Relaxed crystal structures

Sc2(NH2)F5 (C2), relaxed in r2SCAN:
{"group": "I2", "cell": {"a": 5.838, "b": 5.288, "c": 7.968, "beta": 88.71}, "sites": [["Sc", "4c", -0.0001, 0, 0.2467], ["N", "2a", 0, 0.1708, 0], ["F", "2b", 0.5, 0.4005, 0], ["F", "4c", 0.238, 0.2639, 0.3087], ["F", "4c", 0.7219, 0.219, 0.3053], ["H", "4c", 0.1377, 0.2893, -0.0014]]}

Sc3CH3F8 (Cm), relaxed in r2SCAN:
{"group": "Cm", "cell": {"a": 5.704, "b": 5.718, "c": 12.883, "beta": 90.15}, "sites": [["Sc", "2a", 0, 0, 0], ["Sc", "2a", -0.0003, 0, 0.3145], ["Sc", "2a", -0.0053, 0, 0.6863], ["F", "2a", 0.0007, 0, 0.1544], ["F", "2a", -0.0011, 0, 0.8415], ["F", "4b", 0.25, 0.25, -0.0032], ["F", "4b", 0.2482, 0.2513, 0.3134], ["F", "4b", 0.2425, 0.2521, 0.6843], ["C", "2a", 0.007, 0, 0.4962], ["H", "2a", 0.1946, 0, 0.5106], ["H", "4b", 0.9131, 0.1624, 0.5095]]}

NaSc8(NH)(NH2)3F20 (Pm), relaxed in r2SCAN:
{"group": "Pm", "cell": {"a": 7.889, "b": 7.973, "c": 7.893, "beta": 94.24}, "sites": [["Na", "1a", 0, 0, 0], ["Sc", "2c", 0.2046, 0.2365, 0.7623], ["Sc", "2c", 0.2144, 0.256, 0.2721], ["Sc", "2c", 0.7065, 0.2535, 0.7645], ["Sc", "2c", 0.7121, 0.2495, 0.2665], ["N", "1a", 0.1235, 0, 0.7195], ["N", "1a", 0.6183, 0, 0.2052], ["N", "1b", 0.1411, 0.5, 0.1757], ["N", "1b", 0.6204, 0.5, 0.6866], ["H", "1a", 0.0255, 0, 0.6269], ["H", "1a", 0.5068, 0, 0.2632], ["H", "1a", 0.5794, 0, 0.079], ["H", "1b", 0.0116, 0.5, 0.1645], ["H", "1b", 0.1737, 0.5, 0.0527], ["H", "1b", 0.4982, 0.5, 0.722], ["H", "1b", 0.6065, 0.5, 0.5572], ["F", "1a", 0.2523, 0, 0.3113], ["F", "1a", 0.75, 0, 0.8337], ["F", "1b", 0.2568, 0.5, 0.8108], ["F", "1b", 0.769, 0.5, 0.309], ["F", "2c", 0.1766, 0.3076, 0.5115], ["F", "2c", 0.2336, 0.1914, 0.0237], ["F", "2c", 0.4581, 0.192, 0.7496], ["F", "2c", 0.4647, 0.3087, 0.3026], ["F", "2c", 0.6869, 0.3023, 0.0157], ["F", "2c", 0.7451, 0.1981, 0.5175], ["F", "2c", 0.9548, 0.3017, 0.8106], ["F", "2c", 0.9581, 0.1875, 0.2295]]}

LiSc8(NH)(NH2)3F20 (P1), relaxed in r2SCAN:
{"group": "P1", "cell": {"a": 7.791, "b": 7.776, "c": 7.894, "alpha": 87.4, "beta": 86.77, "gamma": 84.41}, "sites": [["Li", "1a", 0.1807, 0.188, 0.9688], ["Sc", "1a", 0.9951, -0.0014, 0.2387], ["Sc", "1a", 0.9829, -0.003, 0.7646], ["Sc", "1a", 0.5003, 0.4975, 0.2486], ["Sc", "1a", 0.4876, 0.4933, 0.7526], ["Sc", "1a", 0.9889, 0.4957, 0.747], ["Sc", "1a", 0.9996, 0.496, 0.2527], ["Sc", "1a", 0.4944, 0.9949, 0.7409], ["Sc", "1a", 0.5049, 0.998, 0.2482], ["N", "1a", 0.9417, 0.0839, 0.0014], ["N", "1a", 0.4224, 0.5901, 0.0004], ["N", "1a", 0.9194, 0.5915, 0.4988], ["N", "1a", 0.4005, 0.0732, 0.4961], ["F", "1a", 0.0735, 0.4305, -0.0028], ["F", "1a", 0.5467, 0.9423, -0.0058], ["F", "1a", 0.05, 0.9433, 0.5027], ["F", "1a", 0.5475, 0.441, 0.5013], ["F", "1a", -0.0384, 0.251, 0.3177], ["F", "1a", 0.4612, 0.7507, 0.3111], ["F", "1a", 0.9501, 0.743, 0.8186], ["F", "1a", 0.4248, 0.2475, 0.8219], ["F", "1a", 0.7358, 0.052, 0.6905], ["F", "1a", 0.2392, 0.5403, 0.6895], ["F", "1a", 0.7502, 0.5346, 0.185], ["F", "1a", 0.2524, 0.0537, 0.1741], ["F", "1a", 0.2525, 0.445, 0.3052], ["F", "1a", 0.7489, -0.0539, 0.3126], ["F", "1a", 0.2443, 0.9616, 0.8188], ["F", "1a", 0.7405, 0.4432, 0.8044], ["F", "1a", 0.5398, 0.7437, 0.6863], ["F", "1a", 0.0547, 0.247, 0.6951], ["F", "1a", 0.5517, 0.2469, 0.1899], ["F", "1a", 0.0583, 0.742, 0.1887], ["H", "1a", 0.8392, 0.1766, 0.0052], ["H", "1a", 0.4741, 0.7059, -0.0059], ["H", "1a", 0.2926, 0.6241, 0.0097], ["H", "1a", 0.9615, 0.712, 0.4956], ["H", "1a", 0.7883, 0.6145, 0.5022], ["H", "1a", 0.3737, 0.2042, 0.4912], ["H", "1a", 0.281, 0.0287, 0.5008]]}

LiSc7Al(NH)(NH2)3F20 (P1), relaxed in r2SCAN:
{"group": "P1", "cell": {"a": 7.7, "b": 7.695, "c": 7.825, "alpha": 87.99, "beta": 87.34, "gamma": 84.56}, "sites": [["Li", "1a", 0.1769, 0.1813, 0.9586], ["Sc", "1a", 0.994, 0.9992, 0.2302], ["Al", "1a", 0.9903, 0.9957, 0.7614], ["Sc", "1a", 0.5003, 0.4975, 0.2453], ["Sc", "1a", 0.4889, 0.4924, 0.7514], ["Sc", "1a", 0.9889, 0.4989, 0.7458], ["Sc", "1a", 0.999, 0.496, 0.2533], ["Sc", "1a", 0.5026, 0.9946, 0.7402], ["Sc", "1a", 0.5051, 0.9981, 0.2496], ["N", "1a", 0.9461, 0.0645, 0.9893], ["N", "1a", 0.4139, 0.5913, -0.0019], ["N", "1a", 0.9106, 0.5922, 0.4989], ["N", "1a", 0.4044, 0.0803, 0.4971], ["F", "1a", 0.0724, 0.4315, 0.9959], ["F", "1a", 0.543, 0.9366, 0.9949], ["F", "1a", 0.0434, 0.9539, 0.5364], ["F", "1a", 0.5558, 0.4376, 0.4987], ["F", "1a", 0.9515, 0.2508, 0.3133], ["F", "1a", 0.4561, 0.7508, 0.315], ["F", "1a", 0.9752, 0.759, 0.8034], ["F", "1a", 0.4332, 0.2451, 0.8261], ["F", "1a", 0.7565, 0.0339, 0.7028], ["F", "1a", 0.2413, 0.5235, 0.6771], ["F", "1a", 0.7492, 0.5437, 0.1781], ["F", "1a", 0.2521, 0.0589, 0.174], ["F", "1a", 0.2539, 0.4358, 0.306], ["F", "1a", 0.751, 0.9408, 0.3155], ["F", "1a", 0.2367, 0.9686, 0.8043], ["F", "1a", 0.7408, 0.451, 0.8139], ["F", "1a", 0.5384, 0.7427, 0.6816], ["F", "1a", 0.0362, 0.2381, 0.7034], ["F", "1a", 0.5605, 0.2454, 0.1857], ["F", "1a", 0.0693, 0.7402, 0.1981], ["H", "1a", 0.8405, 0.1556, 0.9918], ["H", "1a", 0.4615, 0.7107, 0.9942], ["H", "1a", 0.2821, 0.6203, 0.007], ["H", "1a", 0.9415, 0.7183, 0.5003], ["H", "1a", 0.7778, 0.6027, 0.5002], ["H", "1a", 0.382, 0.2128, 0.4917], ["H", "1a", 0.2816, 0.0396, 0.5074]]}

LiSc12(NH)(NH2)5F30 (P1), relaxed in r2SCAN:
{"group": "P1", "cell": {"a": 7.817, "b": 11.97, "c": 7.92, "alpha": 88.79, "beta": 87.44, "gamma": 103.33}, "sites": [["Li", "1a", 0.2424, 0.124, 0.9719], ["Sc", "1a", 0.9946, 0.9995, 0.2376], ["Sc", "1a", 0.985, 0.9993, 0.7622], ["Sc", "1a", 0.4953, 0.998, 0.7424], ["Sc", "1a", 0.503, 0.9978, 0.2492], ["Sc", "1a", 0.6659, 0.3316, 0.2503], ["Sc", "1a", 0.6549, 0.33, 0.7539], ["Sc", "1a", 0.1565, 0.331, 0.7481], ["Sc", "1a", 0.1627, 0.3293, 0.2536], ["Sc", "1a", 0.3302, 0.6637, 0.2437], ["Sc", "1a", 0.3267, 0.6629, 0.7513], ["Sc", "1a", 0.8273, 0.6633, 0.7438], ["Sc", "1a", 0.833, 0.6661, 0.2513], ["N", "1a", 0.9712, 0.0558, 0], ["N", "1a", 0.426, 0.0478, 0.4968], ["N", "1a", 0.6193, 0.3934, 0.0023], ["N", "1a", 0.1132, 0.3925, 0.5001], ["N", "1a", 0.2783, 0.7244, 0.9974], ["N", "1a", 0.7828, 0.7273, 0.4975], ["F", "1a", 0.525, 0.9619, 0.9955], ["F", "1a", 0.032, 0.9644, 0.5011], ["F", "1a", 0.7538, 0.0333, 0.6912], ["F", "1a", 0.269, 0.0351, 0.1757], ["F", "1a", 0.7326, 0.9665, 0.3096], ["F", "1a", 0.2358, 0.9798, 0.8185], ["F", "1a", 0.0477, 0.1674, 0.3179], ["F", "1a", 0.5147, 0.1662, 0.8214], ["F", "1a", 0.1359, 0.1662, 0.6952], ["F", "1a", 0.6279, 0.1643, 0.1929], ["F", "1a", 0.2165, 0.2876, 0.9986], ["F", "1a", 0.6935, 0.2935, 0.5028], ["F", "1a", 0.4193, 0.3583, 0.6916], ["F", "1a", 0.9255, 0.3519, 0.1853], ["F", "1a", 0.4017, 0.3014, 0.305], ["F", "1a", 0.8926, 0.2982, 0.8056], ["F", "1a", 0.7213, 0.4993, 0.3146], ["F", "1a", 0.2096, 0.4979, 0.8184], ["F", "1a", 0.7879, 0.4941, 0.6898], ["F", "1a", 0.2928, 0.4952, 0.1879], ["F", "1a", 0.8662, 0.6294, 0.9972], ["F", "1a", 0.3652, 0.6298, 0.4974], ["F", "1a", 0.0869, 0.6826, 0.6867], ["F", "1a", 0.5905, 0.685, 0.1893], ["F", "1a", 0.0677, 0.6321, 0.3036], ["F", "1a", 0.5639, 0.634, 0.8019], ["F", "1a", 0.3799, 0.833, 0.3063], ["F", "1a", 0.8796, 0.8298, 0.8094], ["F", "1a", 0.453, 0.8307, 0.6888], ["F", "1a", 0.9705, 0.829, 0.1914], ["H", "1a", 0.898, 0.1165, 0.003], ["H", "1a", 0.444, 0.1349, 0.4923], ["H", "1a", 0.2921, 0.0189, 0.5007], ["H", "1a", 0.7072, 0.4711, 0.9974], ["H", "1a", 0.4999, 0.4141, 0.009], ["H", "1a", 0.1877, 0.4746, 0.496], ["H", "1a", 0.987, 0.4024, 0.5034], ["H", "1a", 0.3476, 0.8078, 0.9948], ["H", "1a", 0.1501, 0.73, 0.0029], ["H", "1a", 0.8599, 0.8088, 0.4958], ["H", "1a", 0.6575, 0.7385, 0.5007]]}
